Relaxed structures: I4/mmm Na2HgO2(001) on Fm-3m Rb2SnCl6(100)

9 cells of Na2HgO2(001) on 2 of Rb2SnCl6(100), with [100] along [001]; the film is strained by −0.2% and −0.2% in the plane and +0.2% along its normal. The learned potential PET-MAD placed the film on the substrate, for up to three pairs of terminations. DFT then relaxed up to 6 Å on each side of the interface, with the rest of the substrate held and the rest of the film rigid, and the same atoms of each slab alone.

The interface (48 Cl, 27 Hg, 54 Na, 54 O, 16 Rb and 8 Sn atoms), relaxed in r2SCAN+rVV10:
207
Lattice="7.087 7.087 0 -7.087 7.087 0 0 0 53.76" pbc="T T F"
Cl 3.537 3.537 6.708
Cl 3.537 10.624 6.708
Rb -3.552 7.089 7.124
Rb 3.535 7.089 7.124
Cl -5.264 5.269 9.206
Cl -1.821 5.269 9.198
Cl 1.823 5.269 9.206
Cl 5.266 5.269 9.198
Cl -5.267 8.897 9.21
Cl -1.821 8.895 9.202
Cl 1.82 8.897 9.21
Cl 5.266 8.895 9.202
Sn -3.542 10.626 9.173
Sn 3.545 10.626 9.173
Cl -3.538 3.543 11.624
Cl -3.538 10.63 11.624
Rb 0.003 3.543 11.695
Rb 0.003 10.63 11.695
Rb -3.541 7.085 11.767
Cl -0.002 7.086 11.791
Rb 3.546 7.085 11.767
Cl 7.085 7.086 11.791
Sn 0 0 14.238
Cl -1.728 1.728 14.238
Cl 1.728 1.728 14.238
Cl -5.359 5.359 14.238
Cl -1.728 5.359 14.238
Cl 1.728 5.359 14.238
Cl 5.359 5.359 14.238
Sn 0 7.087 14.238
Cl -1.728 8.815 14.238
Cl 1.728 8.815 14.238
Cl 0 0 16.681
Rb 0 3.543 16.743
Rb -3.543 7.087 16.743
Cl 0 7.087 16.681
Rb 3.543 7.087 16.743
Rb 0 10.631 16.743
Cl -3.543 3.543 16.806
Cl 3.543 3.543 16.806
Cl -1.816 1.816 19.249
Cl 1.816 1.816 19.249
Sn -3.543 3.543 19.249
Sn 3.543 3.543 19.249
Cl -5.271 5.271 19.249
Cl -1.816 5.271 19.249
Cl 1.816 5.271 19.249
Cl 5.271 5.271 19.249
Cl -1.816 8.903 19.249
Cl 1.816 8.903 19.249
Cl -3.528 3.545 21.693
Rb -0.004 3.546 21.743
Cl -3.541 10.629 21.695
Rb 0.01 10.634 21.722
Cl -0.002 0.036 21.825
Rb -3.531 7.11 21.786
Cl -0.019 7.066 21.818
Rb 3.56 7.068 21.782
Cl -5.306 5.381 24.194
Cl 1.785 8.793 24.186
Cl 1.722 1.749 24.298
Cl 1.707 5.333 24.262
Cl -1.737 5.401 24.31
Sn -7.062 7.086 24.263
Sn 0.023 7.096 24.256
Cl 5.361 8.79 24.304
Cl -1.657 8.861 24.285
Cl -1.662 12.415 24.275
Rb 0.316 10.63 26.418
Rb -0.117 3.552 26.455
Cl 0.091 7.151 26.726
Cl 0.063 14.104 26.733
Na -0.875 1.125 29.105
Na -3.249 3.562 29.054
Na 3.866 5.94 29.069
Na -5.595 6 29.058
Na -0.875 5.997 29.102
Na 1.493 8.208 29.06
Na -3.224 8.271 29.059
Na 1.576 3.563 29.244
O -0.838 3.561 29.257
O 1.448 10.647 29.255
Na -0.936 10.65 29.313
O -3.235 5.902 29.486
O 1.501 5.891 29.524
O -5.587 8.32 29.52
O -0.872 8.319 29.546
O 3.852 8.309 29.487
O -3.225 10.649 29.475
O -0.871 12.979 29.552
Hg -0.86 3.561 31.264
Hg 1.499 10.647 31.262
Hg -3.227 5.915 31.464
Hg 1.51 5.914 31.497
Hg -5.577 8.294 31.493
Hg -0.864 8.293 31.517
Hg 3.86 8.294 31.465
Hg -3.225 10.647 31.458
Hg -0.862 13.002 31.522
O -0.856 3.559 33.253
O 1.515 10.646 33.252
O -3.215 5.923 33.443
O 3.872 8.283 33.444
O -3.216 10.646 33.434
O 1.509 5.925 33.472
O -5.578 8.28 33.469
O -0.85 8.28 33.489
O -0.85 13.012 33.493
Na -0.855 1.205 33.794
Na -3.216 3.559 33.754
Na 1.502 3.559 33.793
Na -5.574 5.915 33.794
Na -0.855 5.914 33.794
Na 3.87 5.924 33.821
Na -3.216 8.281 33.819
Na 1.512 8.291 33.794
Na -0.845 10.646 33.799
Na -0.852 3.559 35.74
Na -3.215 5.922 35.74
Na 1.51 5.922 35.74
Na -5.577 8.284 35.74
Na -0.853 8.284 35.74
Na 3.872 8.284 35.74
Na -3.215 10.646 35.74
Na 1.51 10.646 35.74
Na -0.852 13.009 35.74
O -0.852 1.196 36.115
O -3.215 3.559 36.115
O 1.51 3.559 36.115
O -5.577 5.921 36.115
O -0.852 5.921 36.115
O 3.872 5.921 36.115
O -3.215 8.284 36.115
O 1.51 8.284 36.115
O -0.852 10.646 36.115
Hg -0.855 1.194 38.112
Hg -3.218 3.557 38.112
Hg 1.507 3.557 38.112
Hg -5.58 5.919 38.112
Hg -0.855 5.919 38.112
Hg 3.869 5.919 38.112
Hg -3.218 8.281 38.112
Hg 1.507 8.281 38.112
Hg -0.855 10.644 38.112
O -0.853 1.197 40.109
O -3.215 3.559 40.109
O 1.51 3.559 40.109
O -5.577 5.921 40.109
O -0.852 5.921 40.109
O 3.872 5.921 40.109
O -3.215 8.284 40.109
O 1.51 8.284 40.109
O -0.853 10.646 40.109
Na -0.852 3.559 40.483
Na -3.215 5.922 40.483
Na 1.51 5.922 40.483
Na -5.577 8.284 40.483
Na -0.852 8.284 40.483
Na 3.872 8.284 40.483
Na -3.215 10.646 40.483
Na 1.51 10.646 40.483
Na -0.852 13.009 40.483
Na -0.853 1.197 42.413
Na -3.215 3.559 42.413
Na 1.51 3.559 42.413
Na -5.577 5.922 42.413
Na -0.853 5.922 42.413
Na 3.872 5.922 42.413
Na -3.215 8.284 42.413
Na 1.51 8.284 42.413
Na -0.853 10.646 42.413
O -0.854 3.558 42.772
O -3.216 5.921 42.772
O 1.508 5.921 42.772
O -5.579 8.283 42.772
O -0.854 8.283 42.772
O 3.871 8.283 42.772
O -3.216 10.645 42.772
O 1.508 10.645 42.772
O -0.854 13.008 42.772
Hg -0.852 3.557 44.755
Hg -3.215 5.92 44.755
Hg 1.51 5.92 44.755
Hg -5.577 8.282 44.755
Hg -0.852 8.282 44.755
Hg 3.873 8.282 44.755
Hg -3.214 10.645 44.755
Hg 1.51 10.645 44.755
Hg -0.852 13.007 44.755
O -0.844 3.56 46.748
O -3.206 5.922 46.748
O 1.518 5.922 46.748
O -5.569 8.284 46.748
O -0.844 8.284 46.748
O 3.881 8.284 46.748
O -3.206 10.647 46.748
O 1.518 10.647 46.748
O -0.844 13.009 46.748
Na -0.846 1.198 47.066
Na -3.209 3.561 47.066
Na 1.516 3.561 47.066
Na -5.571 5.923 47.066
Na -0.846 5.923 47.066
Na 3.878 5.923 47.066
Na -3.209 8.286 47.066
Na 1.516 8.286 47.066
Na -0.846 10.648 47.066

The strained slab of I4/mmm Na2HgO2(001) alone (27 Hg, 54 Na and 54 O atoms), relaxed in r2SCAN+rVV10:
135
Lattice="7.087 7.087 0 -7.087 7.087 0 0 0 32" pbc="T T F"
Na -0.836 1.199 7.032
Na -3.198 3.561 7.032
Na 1.527 3.561 7.033
Na -5.561 5.924 7.032
Na -0.836 5.924 7.032
Na 3.889 5.924 7.032
Na -3.198 8.286 7.032
Na 1.527 8.286 7.032
Na -0.836 10.648 7.033
O -0.835 3.561 7.361
O -3.197 5.923 7.361
O 1.527 5.924 7.361
O -5.56 8.286 7.361
O -0.835 8.286 7.361
O 3.89 8.286 7.361
O -3.197 10.648 7.361
O 1.527 10.648 7.361
O -0.835 13.011 7.361
Hg -0.839 3.559 9.343
Hg -3.201 5.922 9.343
Hg 1.523 5.922 9.343
Hg -5.564 8.284 9.343
Hg -0.839 8.284 9.343
Hg 3.886 8.284 9.343
Hg -3.201 10.647 9.344
Hg 1.524 10.646 9.343
Hg -0.839 13.009 9.343
O -0.843 3.558 11.321
O -3.206 5.92 11.32
O 1.519 5.92 11.32
O -5.568 8.282 11.32
O -0.843 8.282 11.32
O 3.882 8.282 11.32
O -3.205 10.645 11.321
O 1.519 10.644 11.321
O -0.843 13.007 11.32
Na -0.843 1.196 11.699
Na -3.205 3.558 11.699
Na 1.519 3.558 11.699
Na -5.568 5.92 11.699
Na -0.843 5.92 11.699
Na 3.882 5.92 11.699
Na -3.205 8.283 11.699
Na 1.52 8.282 11.699
Na -0.843 10.645 11.699
Na -0.842 3.558 13.63
Na -3.204 5.92 13.63
Na 1.521 5.92 13.63
Na -5.566 8.283 13.63
Na -0.842 8.283 13.63
Na 3.883 8.283 13.63
Na -3.204 10.645 13.63
Na 1.521 10.645 13.63
Na -0.842 13.007 13.63
O -0.842 1.195 14.004
O -3.204 3.558 14.004
O 1.521 3.558 14.004
O -5.566 5.92 14.004
O -0.842 5.92 14.004
O 3.883 5.92 14.004
O -3.204 8.282 14.004
O 1.521 8.282 14.004
O -0.841 10.645 14.004
Hg -0.844 1.193 16.001
Hg -3.207 3.555 16.001
Hg 1.518 3.555 16.001
Hg -5.569 5.918 16.001
Hg -0.844 5.918 16.001
Hg 3.88 5.918 16.001
Hg -3.207 8.28 16.001
Hg 1.518 8.28 16.001
Hg -0.844 10.643 16.001
O -0.842 1.195 17.998
O -3.204 3.558 17.998
O 1.521 3.558 17.998
O -5.566 5.92 17.998
O -0.842 5.92 17.998
O 3.883 5.92 17.998
O -3.204 8.282 17.998
O 1.521 8.282 17.998
O -0.842 10.645 17.998
Na -0.841 3.558 18.372
Na -3.204 5.92 18.372
Na 1.521 5.92 18.372
Na -5.566 8.283 18.372
Na -0.841 8.283 18.372
Na 3.883 8.283 18.372
Na -3.204 10.645 18.372
Na 1.521 10.645 18.372
Na -0.841 13.007 18.372
Na -0.842 1.196 20.302
Na -3.204 3.558 20.302
Na 1.521 3.558 20.302
Na -5.566 5.92 20.302
Na -0.842 5.92 20.302
Na 3.883 5.92 20.302
Na -3.204 8.283 20.302
Na 1.521 8.283 20.302
Na -0.842 10.645 20.302
O -0.843 3.557 20.661
O -3.205 5.919 20.661
O 1.519 5.919 20.661
O -5.568 8.282 20.661
O -0.843 8.282 20.661
O 3.882 8.282 20.661
O -3.205 10.644 20.661
O 1.519 10.644 20.661
O -0.843 13.006 20.661
Hg -0.841 3.556 22.645
Hg -3.204 5.919 22.645
Hg 1.521 5.919 22.645
Hg -5.566 8.281 22.645
Hg -0.841 8.281 22.645
Hg 3.884 8.281 22.645
Hg -3.204 10.643 22.645
Hg 1.521 10.643 22.645
Hg -0.841 13.006 22.645
O -0.833 3.558 24.637
O -3.195 5.921 24.637
O 1.529 5.921 24.637
O -5.558 8.283 24.637
O -0.833 8.283 24.637
O 3.892 8.283 24.637
O -3.196 10.645 24.637
O 1.529 10.645 24.637
O -0.833 13.008 24.637
Na -0.835 1.197 24.955
Na -3.198 3.559 24.955
Na 1.527 3.559 24.955
Na -5.56 5.922 24.955
Na -0.835 5.922 24.955
Na 3.889 5.922 24.955
Na -3.198 8.284 24.955
Na 1.527 8.284 24.955
Na -0.835 10.646 24.955
